Relaxed structures from a DFT study of the reaction O-H* + Hf(MeCp)2Me(OMe) → O-Hf(MeCp)2Me* + MeOH (first ligand exchange) on hydroxylated monoclinic HfO2(-111), with 2.3 terminal OH and 2.3 bridging OH per nm²

They can include metastable forms and reference structures, such as a clean host or a free molecule. Learned potentials proposed many of the starting structures, and made any amorphous part.

A slab (C13H28Hf37O78), relaxed in r2SCAN+rVV10 with the first 45 atoms held:
156
Lattice="11.8704 0 0 -4.9449 11.0328 0 0 0 30" pbc="T T F"
H 5.751 0.775 6.004
H 0.148 4.439 6
H 6.411 8.122 6.001
O 6.536 0.742 6.556
O 0.933 4.409 6.553
O 7.196 8.091 6.554
H 7.313 2.317 6.789
H 1.708 5.995 6.787
H -3.897 9.674 6.787
O 7.827 3.063 7.194
O 2.221 6.74 7.193
O -3.384 10.418 7.194
O 10.59 0.437 7.717
O 4.985 4.115 7.717
O -0.62 7.793 7.717
O 4.18 0.523 7.891
O -1.425 4.201 7.891
O 4.84 7.878 7.891
O 1.743 1.992 8.309
Hf 9.5 2.307 8.263
O 8.008 5.67 8.308
Hf 3.895 5.984 8.263
O 2.403 9.348 8.307
Hf -1.71 9.662 8.263
Hf 6.26 0.164 8.485
O 8.253 0.694 8.528
Hf 3.756 2.563 8.468
Hf 0.655 3.841 8.484
O 2.648 4.372 8.528
Hf -1.849 6.241 8.467
Hf 6.92 7.519 8.484
O -2.957 8.05 8.527
Hf 4.416 9.918 8.467
Hf 0.508 0.409 8.787
Hf 6.774 4.087 8.787
Hf 1.168 7.764 8.787
O 5.817 2.116 9.188
O 0.213 5.793 9.187
O 6.478 9.47 9.187
O -0.556 2.245 9.378
O 5.71 5.923 9.378
O 0.104 9.6 9.378
O 8.502 3.201 9.728
O 2.897 6.879 9.728
O -2.708 10.556 9.728
O 3.7 2.766 10.433
O -1.908 6.453 10.437
O 4.36 10.119 10.433
O 6.612 0.149 10.786
O 1.007 3.826 10.784
O 7.278 7.501 10.793
O 0.206 0.297 10.939
O 6.472 3.977 10.937
O 0.863 7.658 10.942
Hf 5.492 1.975 11.294
Hf -0.12 5.659 11.296
Hf 6.158 9.33 11.295
Hf -0.267 2.276 11.54
Hf 5.999 5.953 11.544
O 4.222 0.413 11.61
O -1.383 4.089 11.61
O 4.889 7.767 11.621
Hf 0.389 9.638 11.568
O 9.625 1.68 11.674
O 4.02 5.36 11.67
Hf 2.904 7.174 11.746
O -1.581 9.034 11.694
Hf 8.512 3.49 11.75
Hf -2.694 10.844 11.758
Hf 8.359 0.12 11.979
Hf 2.757 3.801 11.975
Hf -2.85 7.472 12.004
O 1.773 1.792 12.348
O 2.431 9.152 12.349
O 8.039 5.466 12.359
O 7.232 1.949 12.506
O 1.627 5.633 12.498
O -3.967 9.306 12.511
O 4.557 3.007 12.843
O 5.211 10.359 12.836
O -1.069 6.664 12.857
O -0.275 2.546 13.569
O 5.986 6.192 13.578
O 0.393 9.933 13.598
O 8.804 3.51 13.92
O 3.208 7.193 13.907
O -2.394 10.896 13.954
O 2.426 3.675 14.062
O -3.205 7.319 14.11
O 3.098 11.021 14.078
Hf 1.479 1.69 14.489
Hf 7.743 5.345 14.504
Hf 2.128 9.038 14.492
O 6.259 8.74 14.738
O 5.598 1.395 14.792
Hf 7.591 1.918 14.817
Hf 4.501 3.228 14.802
O -0.004 5.06 14.773
Hf 1.984 5.604 14.794
Hf -1.115 6.882 14.826
Hf -3.607 9.283 14.838
Hf 5.158 10.559 14.791
O 0.241 0.101 14.975
Hf -1.259 3.455 15.037
O 6.517 3.772 15.024
Hf 5.001 7.146 15.016
O 0.913 7.443 14.97
Hf -0.602 10.834 15.116
O -1.516 8.886 15.303
O 9.679 1.56 15.416
O 4.065 5.253 15.414
O 3.257 1.726 15.549
O -2.355 5.311 15.582
O 3.926 9.013 15.551
O 0.427 2.701 16.101
O 6.686 6.4 16.117
O 1.142 10.04 16.093
H 0.946 3.454 16.49
H 7.2 7.144 16.495
H 1.643 10.781 16.52
O 1.736 4.995 16.732
O 7.349 1.325 16.753
O -3.837 8.888 16.786
H 3.002 0.205 17.145
H 2.564 4.931 17.215
H 11.548 0.499 17.261
H 8.165 1.302 17.261
H -0.792 6.249 17.276
H -0.178 7.944 17.286
H -0.815 9.837 17.474
H 5.277 8.797 17.784
C -0.5 7.101 17.902
C -1.513 10.562 17.898
H 8.576 6.214 18.082
C -0.076 0.214 18.273
H 0.388 6.753 18.433
H 4.177 9.999 18.427
H 3.979 0.169 18.594
Hf -3.328 9.396 18.6
H 1.633 1.565 18.681
C 5.057 9.396 18.671
C -2.905 6.883 18.837
C -1.609 7.431 18.845
C 0.973 0.784 19.024
C 6.219 10.251 19.064
H 4.78 8.715 19.477
C 8.262 7.367 19.97
C -1.506 8.259 19.998
H 7.252 7.103 20.249
C 1.003 0.151 20.288
H -0.628 8.819 20.286
C 6.885 10.231 20.314
C -2.718 8.188 20.709
H 1.699 0.358 21.088
H 6.633 9.58 21.139
H -2.939 8.698 21.633

A slab (C13H28Hf37O78), relaxed in r2SCAN+rVV10 with the first 45 atoms held:
156
Lattice="11.8704 0 0 -4.9449 11.0328 0 0 0 30" pbc="T T F"
H 5.751 0.775 6.004
H 0.148 4.439 6
H 6.411 8.122 6.001
O 6.536 0.742 6.556
O 0.933 4.409 6.553
O 7.196 8.091 6.554
H 7.313 2.317 6.789
H 1.708 5.995 6.787
H -3.897 9.674 6.787
O 7.827 3.063 7.194
O 2.221 6.74 7.193
O -3.384 10.418 7.194
O 10.59 0.437 7.717
O 4.985 4.115 7.717
O -0.62 7.793 7.717
O 4.18 0.523 7.891
O -1.425 4.201 7.891
O 4.84 7.878 7.891
O 1.743 1.992 8.309
Hf 9.5 2.307 8.263
O 8.008 5.67 8.308
Hf 3.895 5.984 8.263
O 2.403 9.348 8.307
Hf -1.71 9.662 8.263
Hf 6.26 0.164 8.485
O 8.253 0.694 8.528
Hf 3.756 2.563 8.468
Hf 0.655 3.841 8.484
O 2.648 4.372 8.528
Hf -1.849 6.241 8.467
Hf 6.92 7.519 8.484
O -2.957 8.05 8.527
Hf 4.416 9.918 8.467
Hf 0.508 0.409 8.787
Hf 6.774 4.087 8.787
Hf 1.168 7.764 8.787
O 5.817 2.115 9.188
O 0.213 5.793 9.187
O 6.478 9.47 9.187
O -0.555 2.245 9.378
O 5.71 5.923 9.378
O 0.105 9.6 9.378
O 8.502 3.201 9.729
O 2.897 6.879 9.728
O -2.708 10.556 9.728
O 3.701 2.765 10.432
O -1.909 6.454 10.437
O 4.363 10.124 10.436
O 6.615 0.15 10.79
O 1.007 3.824 10.783
O 7.277 7.503 10.792
O 0.206 0.297 10.94
O 6.473 3.977 10.938
O 0.863 7.657 10.942
Hf 5.493 1.973 11.295
Hf -0.122 5.659 11.295
Hf 6.157 9.333 11.3
Hf -0.266 2.276 11.539
Hf 5.999 5.955 11.541
O 4.221 0.413 11.61
O -1.383 4.089 11.61
O 4.887 7.768 11.617
Hf 0.389 9.639 11.566
O 9.627 1.68 11.678
Hf 8.511 3.492 11.749
O 4.021 5.358 11.668
Hf 2.904 7.173 11.744
O -1.582 9.034 11.691
Hf -2.696 10.841 11.759
Hf 8.365 0.119 11.988
Hf 2.758 3.798 11.972
Hf -2.853 7.477 12.006
O 1.774 1.789 12.35
O 2.433 9.152 12.347
O 8.04 5.47 12.357
O 7.234 1.95 12.509
O 1.626 5.628 12.495
O -3.969 9.307 12.514
O 4.557 3.005 12.843
O -1.071 6.667 12.855
O 5.215 10.353 12.854
O -0.275 2.544 13.568
O 5.991 6.203 13.575
O 0.388 9.932 13.594
O 8.801 3.521 13.916
O 3.209 7.182 13.895
O -2.395 10.892 13.959
O 2.429 3.67 14.062
O -3.205 7.326 14.117
O 3.1 11.023 14.087
Hf 1.478 1.687 14.489
Hf 7.744 5.35 14.5
Hf 2.128 9.034 14.482
O 5.595 1.395 14.78
Hf 7.591 1.925 14.812
Hf 4.5 3.222 14.802
O -0.003 5.063 14.764
Hf 1.987 5.602 14.783
Hf -1.112 6.883 14.821
O 6.267 8.741 14.771
Hf 5.159 10.56 14.82
Hf -3.605 9.29 14.861
O 0.24 0.109 14.994
Hf -1.26 3.462 15.029
O 6.513 3.776 15.013
Hf 4.996 7.142 15.013
O 0.916 7.441 14.963
Hf -0.597 10.833 15.117
O -1.511 8.882 15.311
O 9.668 1.58 15.412
O 4.066 5.252 15.411
O 3.915 8.989 15.534
O 3.255 1.715 15.559
O -2.352 5.317 15.582
O 0.428 2.721 16.092
O 6.681 6.392 16.122
O 1.157 10.042 16.079
H 0.951 3.479 16.475
H 7.191 7.128 16.513
H 1.65 10.785 16.512
O 1.741 4.984 16.72
O 7.316 1.353 16.751
O -3.805 8.954 16.824
H 2.569 4.909 17.202
H 5.728 9.537 17.168
H 3.139 0.222 17.286
H 8.099 1.356 17.306
H -0.541 6.25 17.281
H -0.048 7.975 17.319
H 9.947 0.128 17.394
H -0.765 9.758 17.401
H 0.631 1.147 17.619
H 8.749 6.218 17.819
C -0.344 7.116 17.926
C 5.376 10.266 17.906
C -1.372 10.484 17.941
H 4.535 9.809 18.428
C 0.57 0.563 18.527
H 0.538 6.824 18.498
Hf -3.203 9.347 18.641
H -0.721 11.011 18.643
C -2.801 6.817 18.66
C -1.514 7.363 18.817
C 6.493 10.646 18.816
C 1.444 0.637 19.638
H 2.304 1.283 19.721
C 8.281 7.18 19.781
H 7.257 6.886 19.958
C -1.502 8.068 20.054
C 6.775 10.098 20.092
H -0.652 8.593 20.466
H 6.184 9.351 20.602
C -3.948 10.757 20.609
C -2.763 7.919 20.663
H -3.057 8.315 21.621
H -3.496 10.587 21.574
